Relaxed structures from a DFT study of an O vacancy in a stack of amorphous HfO2 between TaN(001) electrodes

They can include metastable forms and reference structures, such as a clean host or a free molecule. Learned potentials proposed many of the starting structures, and made any amorphous part.

A periodic cell (Hf57N65O113Ta65), relaxed in r2SCAN:
300
Lattice="11.2093 0 0 0 11.2093 0 0.0931 0.4669 27.5963" pbc="T T T"
Ta 7.067 1.6 0.029
N 10.997 4.512 0.001
N 8.44 6.271 0.038
Ta 2.994 0.709 0.148
Ta 4.724 3.118 0.149
Ta 1.989 4.787 0.138
Ta 6.379 5.614 0.06
Ta 10.533 6.93 0.082
N 5.808 8.026 0.122
Ta 8.248 8.527 0.065
Ta 1.041 9.297 0.109
Ta 9.797 10.901 0.115
N 0.741 0.239 0.187
N 9.324 1.941 0.209
Ta 0.376 2.359 0.213
Ta 3.572 7.503 0.196
N 3.31 9.739 0.249
Ta 5.392 10.415 0.17
N 7.602 10.642 0.175
Ta 1.597 7.195 2.018
Ta 2.356 2.91 2.106
N 8.911 4.214 2.068
Ta 3.982 5.47 2.058
N 7.947 8.323 2.069
Ta 4.99 1.126 2.188
Ta 6.745 3.681 2.16
N 6.205 5.842 2.18
Ta 8.413 6.247 2.24
N 10.624 6.72 2.25
Ta 10.143 8.903 2.235
N 5.568 10.164 2.246
N 9.668 11.233 2.241
N 2.72 0.783 2.27
Ta 9.167 2.136 2.324
N 0.208 2.329 2.322
N 4.54 3.314 2.303
N 1.228 9.245 2.323
Ta 0.595 0.085 2.389
N 7.144 1.462 2.412
N 1.856 5.061 2.394
N 3.699 7.664 2.408
Ta 5.855 7.998 2.445
Ta 3.374 9.872 2.447
Ta 7.698 10.466 2.373
Ta 10.968 4.539 2.458
N 4.175 5.326 4.29
Ta 7.965 8.464 4.292
Ta 2.848 0.549 4.415
N 4.941 1.137 4.438
Ta 0.154 2.58 4.427
N 6.746 3.814 4.36
Ta 8.945 4.138 4.375
Ta 6.241 5.997 4.394
Ta 10.524 6.623 4.431
N 1.521 7.202 4.369
Ta 5.358 10.194 4.439
Ta 9.844 10.92 4.422
N 9.265 1.863 4.517
N 2.377 2.866 4.456
Ta 1.047 9.43 4.515
N 0.696 0.446 4.57
Ta 4.656 3.256 4.629
Ta 2.059 5.092 4.594
N 8.391 6.297 4.581
Ta 3.772 7.472 4.578
N 10.144 8.757 4.593
N 7.576 10.636 4.628
Ta 7.077 1.595 4.677
N 11.107 4.638 4.727
N 5.834 8.13 4.728
N 3.225 9.597 4.657
N 8.012 8.393 6.358
N 2.936 0.827 6.575
N 0.148 2.327 6.617
N 8.775 4.273 6.587
Ta 4.009 5.566 6.607
N 6.256 5.793 6.623
N 0.982 9.154 6.622
Ta 5.066 1.265 6.725
Ta 9.193 2.097 6.696
N 4.416 3.424 6.724
Ta 6.726 3.61 6.653
N 1.863 4.86 6.67
N 10.631 6.7 6.655
Ta 1.635 7.04 6.678
N 3.699 7.786 6.744
N 5.368 10.248 6.687
N 9.745 11.046 6.666
Ta 0.803 0.185 6.77
N 7.234 1.273 6.792
Ta 3.115 9.893 6.795
Ta 2.262 2.786 6.924
Ta 5.937 8.033 6.888
Ta 10.905 4.513 6.977
Ta 8.394 6.41 6.998
Ta 10.025 8.829 6.978
Ta 7.603 10.36 7.029
Ta 2.789 0.738 8.823
Ta 4.701 3.209 8.802
N 6.788 3.82 8.85
Ta 1.978 5.165 8.792
N 4.126 5.456 8.823
N 1.609 7.236 8.823
Ta 0.997 9.307 8.795
N 4.96 1.01 8.942
Ta 7.027 1.711 8.861
N 9.28 1.948 8.859
Ta 0.23 2.508 8.857
Ta 9.014 4.112 8.934
Ta 6.26 5.977 8.866
Ta 10.562 6.805 8.912
Ta 3.939 7.637 8.872
Ta 5.457 10.024 8.903
Ta 9.827 11.028 8.855
N 0.665 0.333 8.991
N 3.209 9.747 9.004
N 2.471 2.953 9.136
N 7.596 10.702 9.176
N 11.134 4.702 9.253
N 8.445 6.259 9.269
Ta 8.004 8.45 9.277
N 10.107 8.906 9.336
N 5.948 8.011 9.676
O 1.14 9.272 10.845
O 6.869 1.46 10.88
O 2.007 5.176 10.911
O 3.04 0.773 10.977
O 0.302 2.533 10.989
O 9.153 4.144 10.988
O 6.358 5.736 11.034
O 3.681 7.715 10.984
O 5.069 10.15 11.047
O 9.739 11.202 11.042
O 4.637 3.124 11.06
O 10.497 6.824 11.086
Hf 2.432 2.987 11.346
Hf 7.775 10.813 11.301
Hf 3.013 9.769 11.45
Hf 8.374 5.977 11.492
Hf 10.502 8.964 11.541
Hf 11.145 4.676 11.618
Hf 5.045 1.056 11.718
Hf 5.761 7.695 11.743
Hf 2.792 6.389 12.431
Hf 10.836 1.308 12.536
Hf 5.366 4.257 12.762
O 4.725 6.194 12.82
O 0.062 10.53 12.815
O 6.431 11.223 12.824
O 7.516 7.317 12.899
O 3.196 4.269 13.009
O 2.449 8.335 12.962
O 1.763 1.856 13.06
O 7.322 4.278 13.132
O 9.658 5.465 13.111
O 8.939 1.688 13.271
O 0.993 5.729 13.309
O 3.338 10.706 13.273
O 10.82 3.323 13.425
O 8.662 10.056 13.396
O 4.998 2.223 13.456
O 10.578 8.171 13.532
O 5.312 8.617 13.662
Hf 8.922 3.7 14.135
Hf 1.558 3.762 14.075
Hf 7.611 0.493 14.329
Hf 7.264 8.441 14.536
Hf 10.783 6.468 14.59
Hf 3.512 8.867 14.579
Hf 10.474 9.937 14.595
Hf 2.328 0.655 14.692
O 0.11 0.895 14.675
O 5.291 4.359 15.004
O 3.012 6.937 15.07
O 1.634 9.907 15.136
O 7.036 2.131 15.319
O 2.822 2.687 15.317
O 6.581 10.193 15.384
O 4.19 0.436 15.567
Hf 4.872 2.412 15.567
O 9.335 5.348 15.586
O 0.738 4.918 15.794
O 6.678 7.092 15.81
O 8.997 8.777 15.754
O 8.971 11.476 15.858
O 9.492 2.829 16.042
O 0.519 7.577 16.065
Hf 5.944 5.474 16.522
Hf 10.825 1.273 16.595
O 10.89 10.341 16.65
Hf 2.145 6.173 16.702
O 3.6 9.299 16.703
O 1.658 0.988 16.931
Hf 5.413 10.599 17.009
Hf 1.288 9.215 17.077
O 4.093 5.682 17.207
O 5.711 1.448 17.275
Hf 7.782 1.798 17.329
O 6.916 3.848 17.332
Hf 10.113 4.55 17.287
Hf 9.006 9.857 17.511
O 0.193 2.974 17.762
O 7.339 10.953 17.832
O 4.027 3.066 18.037
O 2.204 7.608 18.065
O 9.628 0.735 18.232
Hf 2.042 2.419 18.336
O 5.62 8.861 18.257
O 9.045 3.189 18.511
O 8.774 5.614 18.475
O 11.196 6.011 18.453
O 2.182 4.688 18.552
O 6.142 5.814 18.744
O 8.19 8.329 18.651
O 10.771 8.875 18.689
O 4.323 11.045 18.726
Hf 3.695 8.918 18.862
O 1.919 10.004 18.904
Hf 4.173 5.038 19.223
Hf 4.93 1.618 19.303
Hf 7.418 4.276 19.319
O 6.942 2.189 19.42
Hf 9.653 7.187 19.425
O 4.169 7.101 19.636
O 0.715 1.279 19.699
Hf 6.419 7.709 19.73
Hf 10.047 1.956 19.855
O 3.032 2.077 20.146
Hf 1.184 5.623 20.088
Hf 0.839 9.51 20.459
O 0.388 3.864 20.626
O 5.393 3.929 20.559
O 8.766 0.639 20.769
O 8.013 6.737 20.805
O 1.627 7.713 20.84
O 8.523 3.49 20.953
O 3.06 5.333 21.005
O 4.135 9.218 20.954
O 6.995 9.29 21
O 5.552 0.79 21.067
O 10.614 6.146 21.065
O 10.202 8.844 21.153
O 5.606 6.894 21.527
Hf 1.529 1.768 21.591
Hf 7.216 1.807 21.702
O 1.585 10.876 21.783
O 10.701 2.03 21.882
Hf 3.553 7.349 21.852
Hf 8.669 10.148 21.868
Hf 10.055 4.234 22.097
Hf 5.465 10.206 22.131
Hf 4.561 4.152 22.568
O 2.827 3.014 22.755
Hf 7.184 6.892 22.764
Hf 10.462 7.394 22.787
O 7.177 11.245 22.829
O 5.916 2.551 23.145
O 9.158 5.818 23.155
O 8.685 8.455 23.228
O 9.843 11.064 23.239
O 6.502 5.027 23.283
O 3.918 5.959 23.341
O 2.676 8.633 23.306
O 8.729 2.751 23.353
O 5.912 8.575 23.447
O 4.18 11.163 23.387
O 11.257 3.804 23.607
O 0.779 6.41 23.598
O 1.196 1.266 23.699
O 11.252 8.92 23.918
Hf 2.301 10.643 23.867
Hf 10.387 1.708 24.073
O 4.27 3.711 24.75
Hf 7.394 3.753 24.691
Hf 2.269 2.896 24.821
Hf 5.247 1.22 24.888
Hf 9.608 9.778 24.909
Hf 1.534 7.836 25.052
Hf 11.095 5.045 25.287
O 3.079 1.146 25.369
O 7.13 1.883 25.44
Hf 4.241 5.734 25.407
O 9.136 4.417 25.534
O 2.048 5.165 25.526
O 6.164 6.549 25.477
Hf 5.856 8.599 25.522
O 9.854 0.506 25.636
O 10.776 6.997 25.649
O 3.744 7.78 25.587
O 7.853 9.031 25.641
O 1.723 9.844 25.599
O 5.501 10.585 25.644
O 0.371 2.831 25.72
N 6.659 4.141 26.664
N 10.396 9.387 26.766
N 5.049 1.653 26.901
N 2.638 3.225 27.335
N 1.617 7.495 27.319
N 4.259 5.766 27.494
Ta 8.715 4.467 27.584

A periodic cell (Hf57N65O113Ta65), relaxed in r2SCAN:
300
Lattice="11.2093 0 0 0 11.2093 0 0.0931 0.4669 27.5963" pbc="T T T"
Ta 7.062 1.604 0.025
N 10.985 4.535 0.039
Ta 8.246 8.528 0.044
Ta 3 0.717 0.139
Ta 4.715 3.136 0.121
Ta 6.358 5.628 0.067
N 8.432 6.28 0.061
Ta 10.544 6.934 0.073
N 5.805 8.038 0.134
Ta 1.01 9.324 0.084
Ta 9.787 10.901 0.073
N 0.724 0.262 0.179
N 9.313 1.953 0.196
Ta 0.347 2.383 0.211
Ta 1.969 4.816 0.155
Ta 3.581 7.522 0.209
Ta 5.394 10.412 0.172
N 7.602 10.638 0.174
N 3.301 9.752 0.254
Ta 1.598 7.199 2.041
Ta 2.334 2.92 2.114
N 8.888 4.216 2.082
Ta 3.974 5.477 2.075
N 7.957 8.33 2.061
Ta 4.986 1.145 2.175
Ta 6.728 3.68 2.153
N 6.196 5.843 2.184
Ta 10.138 8.906 2.204
N 9.667 11.219 2.223
N 2.715 0.794 2.265
Ta 9.165 2.135 2.312
N 0.195 2.329 2.327
N 4.524 3.32 2.302
Ta 8.398 6.251 2.26
N 10.613 6.726 2.256
N 1.222 9.255 2.301
N 5.554 10.176 2.259
Ta 0.592 0.091 2.386
N 7.142 1.468 2.415
N 1.847 5.069 2.417
N 3.702 7.678 2.418
Ta 5.861 8.005 2.435
Ta 3.364 9.883 2.445
Ta 7.687 10.474 2.377
Ta 10.957 4.544 2.452
N 4.187 5.333 4.307
Ta 7.967 8.481 4.29
Ta 2.848 0.558 4.412
N 4.941 1.153 4.41
Ta 0.155 2.585 4.424
N 6.734 3.803 4.359
Ta 8.944 4.141 4.372
Ta 6.257 6.003 4.383
Ta 10.511 6.621 4.432
N 1.515 7.212 4.38
Ta 5.352 10.204 4.447
Ta 9.84 10.933 4.419
N 9.263 1.872 4.511
N 2.374 2.873 4.468
Ta 1.046 9.434 4.504
N 0.697 0.45 4.568
Ta 4.636 3.264 4.645
Ta 2.066 5.107 4.608
N 8.393 6.303 4.595
Ta 3.769 7.473 4.574
N 10.144 8.767 4.571
N 7.572 10.643 4.636
Ta 7.078 1.588 4.679
N 11.111 4.643 4.729
N 5.829 8.133 4.722
N 3.221 9.599 4.654
N 8.012 8.392 6.354
N 2.935 0.823 6.574
N 0.139 2.326 6.614
N 8.768 4.264 6.584
Ta 4.01 5.563 6.623
N 6.255 5.792 6.623
N 0.974 9.158 6.616
Ta 5.069 1.261 6.697
Ta 9.188 2.094 6.695
N 4.411 3.417 6.75
Ta 6.716 3.602 6.66
N 1.86 4.863 6.686
N 10.632 6.703 6.659
Ta 1.632 7.043 6.68
N 3.694 7.784 6.741
N 5.364 10.245 6.691
N 9.743 11.045 6.658
Ta 0.794 0.189 6.769
N 7.231 1.286 6.809
Ta 3.1 9.892 6.79
Ta 2.253 2.782 6.924
Ta 5.934 8.031 6.882
Ta 10.902 4.509 6.976
Ta 8.394 6.402 6.986
Ta 10.024 8.832 6.973
Ta 7.604 10.363 7.026
Ta 2.779 0.738 8.823
Ta 4.694 3.211 8.823
Ta 1.977 5.17 8.808
N 4.126 5.452 8.838
N 1.599 7.234 8.822
Ta 0.993 9.303 8.799
N 4.943 1.018 8.894
Ta 7.009 1.7 8.882
N 9.267 1.949 8.855
Ta 0.224 2.505 8.86
N 6.783 3.812 8.855
Ta 9.006 4.111 8.926
Ta 6.257 5.98 8.87
Ta 10.544 6.804 8.916
Ta 3.936 7.636 8.877
Ta 5.445 10.025 8.909
Ta 9.803 11.033 8.857
N 0.648 0.327 8.985
N 3.2 9.744 8.994
N 2.462 2.953 9.136
N 11.128 4.705 9.242
Ta 8.002 8.46 9.238
N 7.577 10.695 9.179
N 8.438 6.263 9.273
N 10.101 8.91 9.324
N 5.956 8.016 9.677
O 1.123 9.259 10.844
O 6.825 1.431 10.889
O 1.994 5.177 10.921
O 3.026 0.762 10.957
O 0.298 2.543 10.982
O 9.151 4.124 10.978
O 6.362 5.74 11.007
O 3.671 7.699 10.981
O 5.054 10.145 11.028
O 9.725 11.224 11.022
O 4.622 3.098 11.077
O 10.467 6.817 11.079
Hf 7.773 10.807 11.321
Hf 2.424 2.992 11.355
Hf 8.364 5.934 11.504
Hf 3.002 9.754 11.459
Hf 11.137 4.673 11.638
Hf 10.476 8.961 11.561
Hf 5.003 1.027 11.791
Hf 5.731 7.651 11.751
Hf 10.831 1.312 12.534
Hf 2.78 6.38 12.468
Hf 5.349 4.196 12.836
O 4.722 6.152 12.805
O 7.512 7.314 12.848
O 0.053 10.532 12.789
O 6.422 11.18 12.829
O 1.776 1.856 13.039
O 3.179 4.259 13.022
O 2.461 8.339 12.964
O 7.326 4.275 13.123
O 9.644 5.451 13.12
O 3.399 10.731 13.237
O 8.926 1.675 13.261
O 0.977 5.72 13.316
O 8.649 10.006 13.296
O 10.809 3.314 13.429
O 4.984 2.199 13.489
O 10.594 8.15 13.508
O 5.316 8.586 13.628
Hf 1.547 3.745 14.093
Hf 8.917 3.69 14.162
Hf 7.595 0.483 14.337
Hf 7.287 8.425 14.508
O 0.156 0.908 14.634
Hf 10.776 6.464 14.622
Hf 3.533 8.825 14.603
Hf 10.463 9.946 14.57
Hf 2.368 0.644 14.681
O 5.311 4.324 15.023
O 3.036 6.903 15.053
O 1.688 9.895 15.101
O 2.817 2.675 15.312
O 7.026 2.079 15.356
O 6.586 10.146 15.369
O 4.213 0.435 15.587
O 9.362 5.291 15.608
Hf 4.853 2.405 15.708
O 9.044 8.684 15.684
O 9.066 11.335 15.676
O 0.766 4.888 15.786
O 6.699 7.07 15.767
O 0.57 7.53 16.044
O 9.472 2.771 16.062
Hf 10.857 1.244 16.547
Hf 5.993 5.463 16.53
O 10.941 10.316 16.589
Hf 2.167 6.13 16.736
O 3.621 9.267 16.696
O 1.681 0.953 16.898
Hf 5.438 10.557 17.028
Hf 1.316 9.178 17.054
O 4.142 5.669 17.203
O 5.747 1.387 17.312
O 6.984 3.845 17.303
Hf 10.133 4.477 17.338
Hf 7.796 1.8 17.389
Hf 9.051 9.79 17.455
O 0.252 2.936 17.721
O 7.384 10.908 17.777
O 4.033 2.966 17.869
O 9.611 0.666 18.086
O 2.228 7.585 18.071
Hf 2.079 2.394 18.295
O 5.602 8.867 18.289
O 11.269 5.941 18.431
O 8.836 5.566 18.502
O 10.74 8.83 18.528
O 9.11 3.088 18.623
O 2.279 4.682 18.564
O 8.207 8.273 18.601
O 6.203 5.814 18.74
O 4.311 11.037 18.732
O 1.892 10.011 18.839
Hf 3.662 8.938 18.928
Hf 4.246 5.082 19.246
Hf 4.927 1.608 19.306
Hf 7.468 4.259 19.345
O 6.901 2.228 19.368
Hf 9.737 7.195 19.381
O 4.195 7.095 19.631
O 0.82 1.129 19.709
Hf 6.455 7.729 19.735
Hf 10.046 1.559 19.908
O 3.06 2.175 20.127
Hf 1.283 5.65 20.115
Hf 0.585 10.106 20.329
O 5.445 3.926 20.579
O 8.46 0.752 20.783
O 0.686 3.842 20.83
O 8.084 6.796 20.795
O 1.695 7.515 20.924
O 3.201 5.277 21.044
O 10.632 6.039 20.995
O 4.194 9.214 20.974
O 7.061 9.333 20.969
O 5.501 0.839 21.095
O 8.366 3.622 21.082
O 10.333 8.767 21.076
O 5.658 6.871 21.517
Hf 1.562 1.967 21.608
Hf 8.841 10.195 21.675
Hf 7.133 1.901 21.772
O 10.658 2.027 21.835
Hf 3.516 7.404 21.848
O 1.629 10.979 21.828
Hf 10.079 4.217 22.006
Hf 5.577 10.24 22.142
Hf 4.586 4.266 22.539
Hf 7.271 6.912 22.707
Hf 10.542 7.4 22.677
O 2.898 3.076 22.82
O 7.167 11.308 22.871
O 9.243 5.823 23.128
O 8.766 8.468 23.152
O 9.861 11.071 23.19
O 5.849 2.611 23.252
O 6.519 5.072 23.322
O 2.671 8.666 23.347
O 8.7 2.727 23.399
O 3.907 6.018 23.378
O 5.978 8.565 23.449
O 4.221 11.135 23.424
O 11.206 3.791 23.589
O 0.788 6.4 23.626
O 1.212 1.36 23.697
Hf 2.319 10.68 23.832
O 11.255 8.904 23.904
Hf 10.378 1.713 24.049
Hf 7.39 3.764 24.693
Hf 9.596 9.757 24.817
Hf 5.258 1.214 24.882
Hf 2.286 2.926 24.858
O 4.253 3.769 24.901
Hf 1.527 7.868 25.035
Hf 11.073 5.073 25.21
O 3.088 1.165 25.384
Hf 4.215 5.778 25.404
O 7.127 1.89 25.48
Hf 5.86 8.605 25.479
O 9.858 0.494 25.605
O 9.118 4.47 25.55
O 2.017 5.214 25.569
O 6.134 6.555 25.552
O 3.742 7.833 25.618
O 7.863 8.998 25.623
O 1.686 9.877 25.592
O 0.366 2.892 25.73
O 10.79 7.011 25.677
O 5.525 10.583 25.68
N 6.672 4.146 26.685
N 10.359 9.393 26.734
N 5.048 1.649 26.908
N 2.617 3.242 27.368
N 1.619 7.531 27.355
N 4.236 5.777 27.506
Ta 8.709 4.487 27.589

A periodic cell (Hf57N65O114Ta65), relaxed in HSE06:
301
Lattice="11.2093 0 0 0 11.2093 0 0.0931 0.4669 27.5963" pbc="T T T"
Ta 7.048 1.591 0.039
Ta 8.602 4.005 0.026
Ta 4.709 3.134 0.146
N 10.995 4.505 0.059
Ta 6.348 5.614 0.087
N 8.426 6.265 0.08
Ta 10.541 6.93 0.094
N 5.793 8.039 0.147
Ta 8.231 8.522 0.061
Ta 1.004 9.318 0.099
Ta 9.785 10.891 0.095
N 0.721 0.257 0.207
Ta 3.013 0.721 0.156
N 9.309 1.929 0.222
Ta 0.352 2.363 0.244
Ta 1.988 4.818 0.191
Ta 3.571 7.508 0.234
Ta 5.388 10.399 0.2
N 7.604 10.625 0.194
N 3.285 9.766 0.266
Ta 2.308 2.926 2.142
N 8.9 4.193 2.102
Ta 3.971 5.479 2.086
Ta 1.586 7.221 2.069
N 7.964 8.308 2.075
Ta 4.997 1.155 2.18
Ta 6.729 3.675 2.19
N 6.185 5.836 2.187
Ta 10.123 8.891 2.183
N 2.737 0.811 2.256
Ta 9.149 2.118 2.318
N 0.171 2.33 2.347
N 4.516 3.321 2.306
Ta 8.378 6.223 2.265
N 10.599 6.713 2.269
N 1.184 9.26 2.336
N 5.52 10.174 2.286
N 9.673 11.152 2.269
Ta 0.622 0.105 2.42
N 7.141 1.463 2.42
N 1.851 5.094 2.436
N 3.705 7.68 2.43
Ta 5.874 7.992 2.444
Ta 7.647 10.46 2.4
Ta 10.969 4.544 2.469
Ta 3.341 9.887 2.457
N 4.189 5.343 4.318
Ta 7.963 8.506 4.286
Ta 2.89 0.567 4.392
N 4.952 1.168 4.397
Ta 0.175 2.592 4.437
N 6.736 3.801 4.379
Ta 8.959 4.151 4.378
Ta 6.255 6.014 4.377
Ta 10.516 6.609 4.437
N 1.517 7.212 4.409
N 9.269 1.893 4.506
N 2.38 2.889 4.485
N 10.134 8.78 4.522
Ta 1.017 9.45 4.539
Ta 5.353 10.224 4.468
Ta 9.889 10.964 4.465
N 0.75 0.473 4.571
Ta 4.624 3.27 4.646
Ta 2.071 5.118 4.615
N 8.395 6.319 4.579
Ta 3.78 7.481 4.58
N 7.592 10.653 4.641
Ta 7.072 1.578 4.677
N 11.121 4.646 4.728
N 5.824 8.146 4.702
N 3.207 9.615 4.651
N 8.014 8.413 6.338
N 2.95 0.823 6.557
N 0.145 2.333 6.615
Ta 6.724 3.602 6.648
N 8.774 4.262 6.595
Ta 4.008 5.58 6.616
N 6.266 5.81 6.629
N 0.973 9.179 6.639
Ta 0.823 0.211 6.745
Ta 5.07 1.265 6.668
Ta 9.197 2.096 6.682
N 1.868 4.866 6.684
N 10.644 6.716 6.658
Ta 1.635 7.048 6.695
N 3.697 7.798 6.736
N 5.374 10.249 6.697
N 9.756 11.061 6.663
N 7.235 1.323 6.807
N 4.435 3.427 6.75
Ta 3.106 9.904 6.788
Ta 2.276 2.776 6.894
Ta 5.95 8.041 6.855
Ta 10.914 4.501 6.967
Ta 8.411 6.421 6.953
Ta 10.018 8.852 6.952
Ta 7.612 10.388 7.007
Ta 2.797 0.745 8.8
N 9.266 1.962 8.842
Ta 0.215 2.52 8.842
Ta 4.702 3.229 8.803
N 6.795 3.819 8.834
Ta 1.991 5.194 8.788
N 4.136 5.473 8.832
N 1.611 7.243 8.834
Ta 1.005 9.284 8.795
Ta 9.789 11.042 8.838
N 0.647 0.313 8.935
N 4.95 1.042 8.87
Ta 7.006 1.716 8.869
Ta 9.03 4.124 8.909
Ta 6.261 6.006 8.855
Ta 10.542 6.829 8.896
Ta 3.958 7.656 8.864
Ta 5.467 10.024 8.896
N 3.212 9.754 8.981
N 2.454 2.961 9.101
N 11.143 4.728 9.21
N 8.444 6.258 9.218
Ta 8.006 8.465 9.204
N 7.581 10.705 9.16
N 10.106 8.933 9.288
N 5.961 8.031 9.691
O 1.119 9.289 10.838
O 3.037 0.777 10.942
O 6.84 1.444 10.862
O 2.009 5.171 10.892
O 0.298 2.545 10.965
O 9.164 4.155 10.955
O 6.397 5.754 10.986
O 10.462 6.84 11.049
O 3.687 7.716 10.964
O 5.058 10.184 11.005
O 9.731 11.211 11.005
O 4.628 3.108 11.054
Hf 2.426 2.991 11.334
Hf 7.773 10.814 11.297
Hf 3.01 9.762 11.439
Hf 8.401 5.975 11.469
Hf 11.155 4.673 11.611
Hf 10.469 8.993 11.556
Hf 5.751 7.64 11.747
Hf 5.017 1.044 11.751
Hf 2.795 6.383 12.427
Hf 10.842 1.323 12.535
Hf 5.361 4.198 12.828
O 4.731 6.145 12.774
O 7.523 7.314 12.841
O 11.245 10.545 12.799
O 6.436 11.214 12.8
O 2.476 8.336 12.94
O 1.78 1.859 13.033
O 3.192 4.263 12.995
O 7.329 4.261 13.127
O 9.665 5.46 13.09
O 3.372 10.716 13.232
O 8.942 1.684 13.251
O 0.995 5.729 13.259
O 8.646 9.999 13.277
O 10.826 3.324 13.419
O 4.978 2.207 13.463
O 10.591 8.166 13.494
O 5.322 8.58 13.615
Hf 8.933 3.703 14.137
Hf 1.564 3.756 14.067
Hf 7.62 0.459 14.321
Hf 7.288 8.412 14.509
O 0.168 0.916 14.638
Hf 10.82 6.471 14.59
Hf 3.529 8.859 14.578
Hf 10.479 9.942 14.591
Hf 2.353 0.647 14.689
O 5.315 4.317 15.02
O 3.057 6.937 15.036
O 1.67 9.9 15.112
O 7.003 2.038 15.338
O 2.82 2.671 15.319
O 6.582 10.14 15.337
O 4.213 0.423 15.556
Hf 4.865 2.388 15.649
O 9.407 5.303 15.566
O 9.101 11.331 15.641
O 0.822 4.978 15.707
O 9.031 8.709 15.701
O 6.704 7.047 15.76
O 9.416 2.776 16.048
O 0.577 7.573 16.029
Hf 10.851 1.262 16.539
Hf 5.991 5.453 16.537
O 10.928 10.319 16.63
Hf 2.199 6.175 16.694
O 3.624 9.287 16.697
O 1.68 0.923 16.906
Hf 5.445 10.571 17.009
Hf 1.305 9.2 17.09
O 4.133 5.671 17.202
O 5.72 1.403 17.292
O 7.049 3.87 17.281
Hf 10.128 4.493 17.304
Hf 7.779 1.831 17.361
O 0.339 3.032 17.433
Hf 9.057 9.788 17.474
O 7.388 10.92 17.718
O 4.091 3.056 17.952
O 9.578 0.71 18.07
O 2.237 7.604 18.055
Hf 2.076 2.448 18.24
O 5.636 8.86 18.268
O 8.802 5.583 18.455
O 11.236 5.898 18.484
O 10.781 8.725 18.541
O 9.193 3.121 18.631
O 2.248 4.691 18.602
O 6.175 5.777 18.739
O 8.218 8.306 18.66
O 4.347 11.028 18.725
Hf 3.703 8.932 18.889
O 1.9 9.982 18.935
Hf 4.226 5.041 19.242
Hf 4.94 1.612 19.312
O 6.913 2.266 19.313
Hf 7.499 4.273 19.352
Hf 9.716 7.153 19.41
O 0.757 1.607 19.613
O 4.207 7.102 19.616
Hf 6.444 7.7 19.729
Hf 9.96 1.574 19.92
O 3.089 2.152 20.108
Hf 1.26 5.645 20.153
O 10.383 10.802 20.378
Hf 0.76 9.617 20.494
O 5.425 3.928 20.62
O 8.357 0.709 20.788
O 8.001 6.666 20.774
O 1.657 7.643 20.875
O 0.736 3.924 21.001
O 3.18 5.35 21.047
O 10.608 6.004 21.048
O 4.194 9.209 20.969
O 7.064 9.265 21.019
O 5.525 0.842 21.107
O 8.419 3.535 21.059
O 10.223 8.526 21.12
Hf 1.562 1.958 21.535
O 5.614 6.871 21.525
Hf 8.854 10.157 21.677
Hf 7.147 1.881 21.844
O 10.642 2.04 21.844
Hf 3.555 7.397 21.844
O 1.662 10.949 21.779
Hf 10.092 4.181 22.05
Hf 5.576 10.235 22.138
Hf 4.573 4.248 22.569
Hf 7.221 6.892 22.709
O 2.883 3.062 22.801
Hf 10.44 7.308 22.774
O 7.154 11.272 22.912
O 9.14 5.769 23.15
O 8.701 8.448 23.187
O 9.828 11.051 23.217
O 5.833 2.596 23.293
O 2.623 8.653 23.331
O 8.675 2.694 23.422
O 6.481 5.061 23.352
O 3.898 6.023 23.386
O 4.229 11.103 23.443
O 5.923 8.542 23.463
O 1.203 1.336 23.677
O 11.158 3.76 23.671
O 0.756 6.359 23.658
Hf 2.316 10.681 23.815
O 11.195 8.862 23.911
Hf 10.378 1.686 24.058
Hf 7.388 3.763 24.724
Hf 2.277 2.909 24.824
Hf 9.568 9.749 24.845
Hf 5.26 1.188 24.906
O 4.212 3.784 24.885
Hf 1.494 7.869 25.041
Hf 11.086 5.035 25.297
O 3.093 1.171 25.375
Hf 4.184 5.782 25.419
O 7.123 1.887 25.508
Hf 5.838 8.594 25.493
O 9.867 0.477 25.63
O 9.116 4.443 25.593
O 2.018 5.205 25.604
O 6.109 6.551 25.585
O 3.721 7.83 25.63
O 1.659 9.871 25.576
O 10.776 6.988 25.701
O 7.842 8.992 25.652
O 5.519 10.57 25.719
O 0.4 2.859 25.769
N 6.66 4.137 26.704
N 10.342 9.378 26.755
N 5.043 1.644 26.921
N 2.612 3.239 27.43
N 1.609 7.524 27.38
N 4.233 5.768 27.522
